Relaxed structures from a DFT study of CF adsorbed on fluorinated α-Al2O3(0001), with 15.3 bridging F per nm²

They can include metastable forms and reference structures, such as a clean host or a free molecule. Learned potentials proposed many of the starting structures, and made any amorphous part.

A slab (Al42CF43O42, net moment 1 μB), relaxed in r2SCAN+rVV10 with the first 28 atoms held:
128
Lattice="12.5758 0 0 -6.2879 10.891 0 0 0 23" pbc="T T F"
F 10.91 0.639 5
F 1.387 1.123 5.001
F 3.873 1.349 5.001
F 6.419 2.195 5.001
F 9.472 2.679 5
F -0.618 2.905 5
F 1.928 3.751 5
F 4.981 4.235 5
F 7.466 4.461 5
F -2.563 5.307 5
F 0.489 5.791 5
F 2.975 6.017 5
F 5.521 6.863 5
F -4.002 7.347 5
F -1.516 7.573 5
F 1.03 8.419 5.001
F 4.082 8.903 5
F 6.568 9.129 5
F -3.462 9.975 5
F -0.409 10.459 5
F 2.077 10.684 5
Al 5.391 1.038 5.824
Al 0.899 2.593 5.824
Al 8.984 4.149 5.824
Al 4.492 5.705 5.824
Al 0.001 7.261 5.824
Al -4.49 8.817 5.824
Al 3.594 10.373 5.824
Al 2.696 0.519 6.153
Al 10.78 2.074 6.152
Al 6.289 3.631 6.153
Al 1.797 5.186 6.152
Al -2.694 6.742 6.152
Al 5.39 8.299 6.152
Al 0.899 9.854 6.153
O 4.28 0.076 7.066
O 6.778 0.556 7.066
O 9.605 0.924 7.066
O -0.212 1.632 7.066
O 2.287 2.112 7.066
O 5.113 2.48 7.066
O 7.873 3.188 7.066
O 10.371 3.668 7.065
O 0.622 4.036 7.065
O 3.382 4.744 7.066
O 5.88 5.224 7.066
O 8.706 5.591 7.065
O -1.11 6.3 7.066
O 1.389 6.78 7.066
O 4.215 7.147 7.066
O 6.975 7.856 7.065
O -3.103 8.335 7.066
O -0.277 8.703 7.066
O 2.483 9.412 7.066
O 4.982 9.892 7.066
O -4.768 10.259 7.066
Al 0.001 0.001 7.882
Al 8.085 1.556 7.881
Al 3.594 3.112 7.881
Al -0.897 4.668 7.88
Al 7.187 6.224 7.879
Al 2.696 7.78 7.881
Al -1.796 9.336 7.881
Al 5.39 1.038 8.426
Al 0.899 2.593 8.426
Al 8.983 4.148 8.425
Al 4.492 5.705 8.426
Al 0.001 7.261 8.426
Al -4.491 8.818 8.425
Al 3.594 10.373 8.426
O 8.362 0.113 9.242
O 11.189 0.482 9.242
O 1.112 0.962 9.241
O 3.87 1.669 9.241
O 6.697 2.038 9.242
O 9.197 2.517 9.242
O -0.621 3.225 9.242
O 2.206 3.595 9.241
O 4.706 4.073 9.242
O 7.463 4.78 9.241
O -2.286 5.15 9.241
O 0.214 5.629 9.242
O 2.972 6.336 9.242
O 5.799 6.706 9.242
O 8.299 7.184 9.24
O -1.52 7.892 9.243
O 1.308 8.262 9.242
O 3.808 8.74 9.242
O 6.565 9.447 9.242
O -3.183 9.818 9.241
O -0.683 10.296 9.242
Al 2.696 0.52 10.164
Al 10.78 2.074 10.163
Al 6.288 3.63 10.163
Al 1.797 5.187 10.163
Al -2.694 6.741 10.157
Al 5.391 8.299 10.163
Al 0.9 9.854 10.164
Al 0.001 0 10.478
Al 8.085 1.556 10.477
Al 3.594 3.112 10.477
Al -0.897 4.668 10.476
Al 7.186 6.222 10.473
Al 2.696 7.779 10.476
Al -1.795 9.338 10.477
F 7.057 0.401 11.31
F 9.6 1.243 11.311
F -0.485 1.47 11.31
F 2.564 1.958 11.309
F 5.109 2.799 11.31
F 7.6 3.025 11.31
F -1.927 3.514 11.31
F 0.617 4.355 11.311
F 3.108 4.581 11.31
F 6.159 5.069 11.311
F 8.701 5.912 11.31
F -1.386 6.137 11.31
F 1.667 6.625 11.31
F 4.212 7.465 11.31
F 6.704 7.691 11.311
F -2.83 8.182 11.308
F -0.282 9.021 11.31
F 2.21 9.248 11.311
F 5.261 9.735 11.311
F -4.77 10.576 11.305
F -2.281 10.806 11.309
F -4.191 7.465 13.87
C -4.077 8.736 13.867

A slab (Al42CF43O42, net moment 1 μB), relaxed in r2SCAN+rVV10 with the first 28 atoms held:
128
Lattice="12.5758 0 0 -6.2879 10.891 0 0 0 23" pbc="T T F"
F 10.91 0.639 5
F 1.387 1.123 5.001
F 3.873 1.349 5.001
F 6.419 2.195 5.001
F 9.472 2.679 5
F -0.618 2.905 5
F 1.928 3.751 5
F 4.981 4.235 5
F 7.466 4.461 5
F -2.563 5.307 5
F 0.489 5.791 5
F 2.975 6.017 5
F 5.521 6.863 5
F -4.002 7.347 5
F -1.516 7.573 5
F 1.03 8.419 5.001
F 4.082 8.903 5
F 6.568 9.129 5
F -3.462 9.975 5
F -0.409 10.459 5
F 2.077 10.684 5
Al 5.391 1.038 5.824
Al 0.899 2.593 5.824
Al 8.984 4.149 5.824
Al 4.492 5.705 5.824
Al 0.001 7.261 5.824
Al -4.49 8.817 5.824
Al 3.594 10.373 5.824
Al 2.696 0.519 6.153
Al 10.78 2.075 6.152
Al 6.289 3.631 6.153
Al 1.797 5.186 6.152
Al -2.694 6.742 6.152
Al 5.391 8.298 6.152
Al 0.899 9.854 6.152
O 4.28 0.076 7.066
O 6.778 0.556 7.066
O 9.604 0.924 7.066
O -0.212 1.632 7.066
O 2.287 2.112 7.066
O 5.113 2.48 7.066
O 7.873 3.188 7.066
O 10.371 3.668 7.065
O 0.622 4.036 7.065
O 3.381 4.744 7.065
O 5.88 5.224 7.066
O 8.706 5.592 7.066
O -1.11 6.3 7.066
O 1.389 6.78 7.066
O 4.215 7.147 7.066
O 6.975 7.856 7.066
O -3.103 8.335 7.066
O -0.276 8.703 7.066
O 2.483 9.412 7.066
O 4.982 9.892 7.065
O -4.767 10.259 7.066
Al 0.001 0 7.88
Al 8.085 1.556 7.881
Al 3.594 3.112 7.881
Al -0.897 4.668 7.88
Al 7.187 6.224 7.883
Al 2.696 7.78 7.881
Al -1.795 9.336 7.88
Al 5.39 1.038 8.426
Al 0.899 2.593 8.426
Al 8.983 4.149 8.425
Al 4.492 5.705 8.426
Al 0.002 7.261 8.425
Al -4.491 8.816 8.425
Al 3.594 10.373 8.425
O 8.362 0.113 9.242
O 11.188 0.483 9.241
O 1.113 0.961 9.242
O 3.87 1.668 9.242
O 6.697 2.038 9.241
O 9.197 2.517 9.242
O -0.621 3.225 9.241
O 2.205 3.594 9.242
O 4.705 4.072 9.24
O 7.464 4.781 9.243
O -2.285 5.15 9.24
O 0.214 5.629 9.242
O 2.972 6.336 9.242
O 5.799 6.706 9.242
O 8.299 7.184 9.242
O -1.519 7.892 9.24
O 1.308 8.262 9.242
O 3.807 8.741 9.241
O 6.565 9.449 9.24
O -3.184 9.817 9.242
O -0.684 10.296 9.242
Al 2.695 0.519 10.163
Al 10.78 2.075 10.163
Al 6.288 3.63 10.164
Al 1.798 5.186 10.163
Al -2.692 6.743 10.155
Al 5.39 8.3 10.161
Al 0.9 9.854 10.163
Al 0 0.001 10.476
Al 8.085 1.557 10.477
Al 3.594 3.111 10.476
Al -0.897 4.668 10.476
Al 7.183 6.222 10.481
Al 2.696 7.779 10.476
Al -1.795 9.336 10.475
F 7.056 0.401 11.31
F 9.6 1.243 11.31
F -0.485 1.469 11.31
F 2.564 1.956 11.31
F 5.108 2.795 11.309
F 7.599 3.025 11.31
F -1.927 3.514 11.31
F 0.617 4.355 11.311
F 3.108 4.58 11.31
F 6.151 5.067 11.305
F 8.706 5.91 11.31
F -1.385 6.137 11.309
F 1.667 6.625 11.311
F 4.212 7.467 11.31
F 6.705 7.699 11.305
F -2.824 8.179 11.31
F -0.282 9.021 11.31
F 2.21 9.248 11.31
F 5.259 9.737 11.31
F -4.773 10.576 11.311
F -2.283 10.802 11.312
F -4.243 7.688 13.877
C 7.937 6.482 13.981
